Relaxed surfaces of NiMgAl6V8O32 (R3)

Miller indices refer to the conventional cell with roughly a = 9.7 Å, c = 20.8 Å. A slab's termination, or an adsorbate's site, needn't be the most stable one. Unless it was free, the lattice is the bulk crystal's, which may come from another functional.

A (0001) slab (12 Al, 2 Mg, 2 Ni, 64 O and 16 V atoms), relaxed in r2SCAN+rVV10 with the first 40 atoms held:
96
Lattice="9.7067 0 0 -4.8533 8.4062 0 0 0 28.0602" pbc="T T F"
O 8.041 0.01 11.6
O 0.842 1.438 11.6
O 5.701 1.513 11.602
O 3.313 2.713 11.602
O -1.573 2.752 11.598
O 5.546 4.181 11.602
O 3.256 5.668 11.598
O 5.678 6.958 11.6
O -1.684 8.392 11.598
O 0.82 4.1 11.665
O -1.712 5.646 11.665
O 0.892 7.066 11.665
V 0 0 12.26
V 4.835 0.02 12.271
V 2.453 4.209 12.271
V 7.272 4.177 12.271
O 0 0 13.832
O 4.826 0.008 13.842
O 2.447 4.223 13.842
O 7.287 4.176 13.842
O 2.408 1.42 14.219
O 7.273 1.376 14.219
O 0 5.604 14.224
O 4.879 5.611 14.219
V 2.404 1.41 15.792
V 7.284 1.377 15.792
V 0 5.604 15.794
V 4.872 5.62 15.792
O 4.035 1.318 16.403
O 6.547 2.836 16.403
O 3.977 4.252 16.403
O -0.701 1.389 16.463
O 1.586 2.859 16.462
O -0.818 4.149 16.453
O -3.17 5.603 16.462
O 1.669 5.623 16.453
O -0.851 7.04 16.453
O 4.002 7.105 16.463
O -3.3 8.319 16.463
O 1.584 8.35 16.462
O 0 0 7.296
O 4.877 0.026 7.291
O 2.437 4.17 7.291
O 7.246 4.21 7.291
V 0 0 8.86
V 4.871 0.016 8.856
V 2.432 4.18 8.856
V 7.258 4.21 8.856
O 1.675 0.017 9.512
O 8.854 1.442 9.512
O 4.001 1.509 9.521
O 1.579 2.742 9.521
O 6.399 2.71 9.521
O -0.808 4.114 9.455
O 4.16 4.187 9.521
O 1.695 5.65 9.455
O -3.268 5.668 9.521
O 4.03 6.947 9.512
O -0.887 7.049 9.455
O 1.689 8.403 9.521
Al 2.422 1.397 10.566
Al 7.286 1.399 10.566
Al 0 2.798 10.553
Ni 4.853 2.802 10.559
Mg 0 5.604 10.576
Al 4.852 5.611 10.566
Al -2.43 7.007 10.553
Al 2.43 7.007 10.553
Ni 0 0 17.496
Al -0.002 2.81 17.502
Mg 4.853 2.802 17.515
Al -2.424 4.206 17.495
Al 2.423 4.204 17.495
Al -2.419 7.003 17.502
Al 2.421 7 17.502
Al 0.001 8.403 17.495
O 0.689 1.382 18.541
O -1.589 2.87 18.54
O 0.824 4.148 18.544
O -1.674 5.619 18.544
O 3.162 5.595 18.54
O 0.849 7.046 18.544
O -4.001 7.118 18.541
O -1.573 8.348 18.54
O 3.312 8.312 18.541
O 5.665 1.304 18.61
O 3.15 2.848 18.61
O 5.745 4.255 18.61
V 2.419 1.374 19.205
V 7.307 1.408 19.205
V 0 5.604 19.198
V 4.834 5.624 19.205
O 2.413 1.362 20.77
O 7.32 1.409 20.77
O 0 5.604 20.762
O 4.827 5.635 20.77

A (0001) slab (18 Al, 3 Mg, 3 Ni, 96 O and 24 V atoms), relaxed in r2SCAN+rVV10 with the first 56 atoms held:
144
Lattice="9.7067 0 0 -4.8533 8.4062 0 0 0 34.9988" pbc="T T F"
O 0 0 13.832
O 4.826 0.008 13.842
O 2.447 4.223 13.842
O 7.287 4.176 13.842
O 2.408 1.42 14.219
O 7.273 1.376 14.219
O 0 5.604 14.224
O 4.879 5.611 14.219
V 2.404 1.41 15.792
V 7.284 1.377 15.792
V 0 5.604 15.794
V 4.872 5.62 15.792
O 4.035 1.318 16.403
O 6.547 2.836 16.403
O 3.977 4.252 16.403
O -0.701 1.389 16.463
O 1.586 2.859 16.462
O -0.818 4.149 16.453
O -3.17 5.603 16.462
O 1.669 5.623 16.453
O -0.851 7.04 16.453
O 4.002 7.105 16.463
O -3.3 8.319 16.463
O 1.584 8.35 16.462
Ni 0 0 17.495
Al -0.002 2.809 17.508
Mg 4.853 2.802 17.524
Al -2.423 4.205 17.489
Al 2.423 4.205 17.489
Al -2.42 7.004 17.508
Al 2.422 7 17.508
Al 0 8.402 17.489
O 0.693 1.379 18.541
O -1.597 2.866 18.536
O 0.824 4.156 18.539
O -1.666 5.614 18.539
O 3.17 5.59 18.536
O 0.842 7.042 18.539
O -4.006 7.117 18.541
O 3.313 8.317 18.541
O -1.573 8.356 18.536
O 5.674 1.298 18.603
O 3.141 2.844 18.603
O 5.745 4.264 18.603
V 2.419 1.375 19.21
V 7.306 1.407 19.21
V 0 5.604 19.198
V 4.835 5.624 19.21
O 2.433 1.374 20.78
O 7.3 1.421 20.78
O 0 5.604 20.77
O 4.826 5.612 20.78
O 0.025 2.809 21.157
O 4.853 2.802 21.162
O -2.434 6.98 21.157
O 2.408 7.024 21.157
O 0 0 7.294
O 4.877 0.029 7.288
O 2.44 4.168 7.288
O 7.243 4.209 7.288
V 0 0 8.858
V 4.871 0.018 8.853
V 2.433 4.179 8.853
V 7.256 4.21 8.853
O -0.808 4.113 9.449
O 1.696 5.65 9.449
O -0.887 7.05 9.449
O 1.675 0.017 9.509
O 8.854 1.442 9.509
O 4.001 1.511 9.52
O 1.578 2.742 9.518
O 6.398 2.709 9.52
O 4.161 4.186 9.52
O -3.268 5.669 9.518
O 4.03 6.947 9.509
O 1.69 8.402 9.518
Al -0.001 2.799 10.549
Al -2.429 7.007 10.549
Al 2.43 7.006 10.549
Al 2.421 1.397 10.564
Al 7.286 1.398 10.564
Ni 4.853 2.802 10.559
Mg 0 5.604 10.567
Al 4.853 5.611 10.564
O 8.042 0.01 11.597
O 0.841 1.437 11.597
O 5.701 1.509 11.601
O 3.31 2.715 11.601
O -1.575 2.754 11.593
O 5.55 4.183 11.601
O 3.256 5.665 11.593
O 5.677 6.96 11.597
O -1.681 8.394 11.593
O 0.821 4.104 11.659
O -1.71 5.644 11.659
O 0.889 7.065 11.659
V 0 0 12.259
V 4.836 0.018 12.27
V 2.451 4.209 12.27
V 7.273 4.179 12.27
V 0.019 2.818 22.73
V 4.853 2.802 22.733
V -2.422 6.981 22.73
V 2.403 7.014 22.73
O 1.698 0.032 23.347
O 8.83 1.454 23.347
O 4.032 6.919 23.347
O 6.443 0.058 23.405
O 4.034 1.35 23.397
O 1.682 2.798 23.405
O 6.52 2.819 23.397
O 4.005 4.237 23.397
O -0.851 4.302 23.402
O 1.553 5.518 23.402
O 6.435 5.551 23.405
O -0.702 6.992 23.402
Al 4.852 0.008 24.443
Al 2.43 1.403 24.439
Al 7.277 1.402 24.439
Al 2.434 4.2 24.443
Al 7.274 4.198 24.443
Ni 0 5.604 24.435
Al 4.854 5.6 24.439
Mg 0 0 24.457
O 3.265 0.068 25.482
O 5.677 1.345 25.487
O 3.179 2.817 25.487
O 8.015 2.794 25.482
O 5.704 4.245 25.487
O 0.852 4.316 25.48
O -1.541 5.51 25.48
O 3.279 5.544 25.482
O 0.689 6.986 25.48
O 8.004 0.046 25.553
O 0.891 1.451 25.553
O 5.664 6.909 25.553
V -0.019 2.822 26.147
V 4.853 2.802 26.14
V -2.399 7.011 26.147
V 2.418 6.979 26.147
O -0.026 2.835 27.711
O 4.853 2.802 27.704
O -2.385 7.011 27.711
O 2.411 6.966 27.711
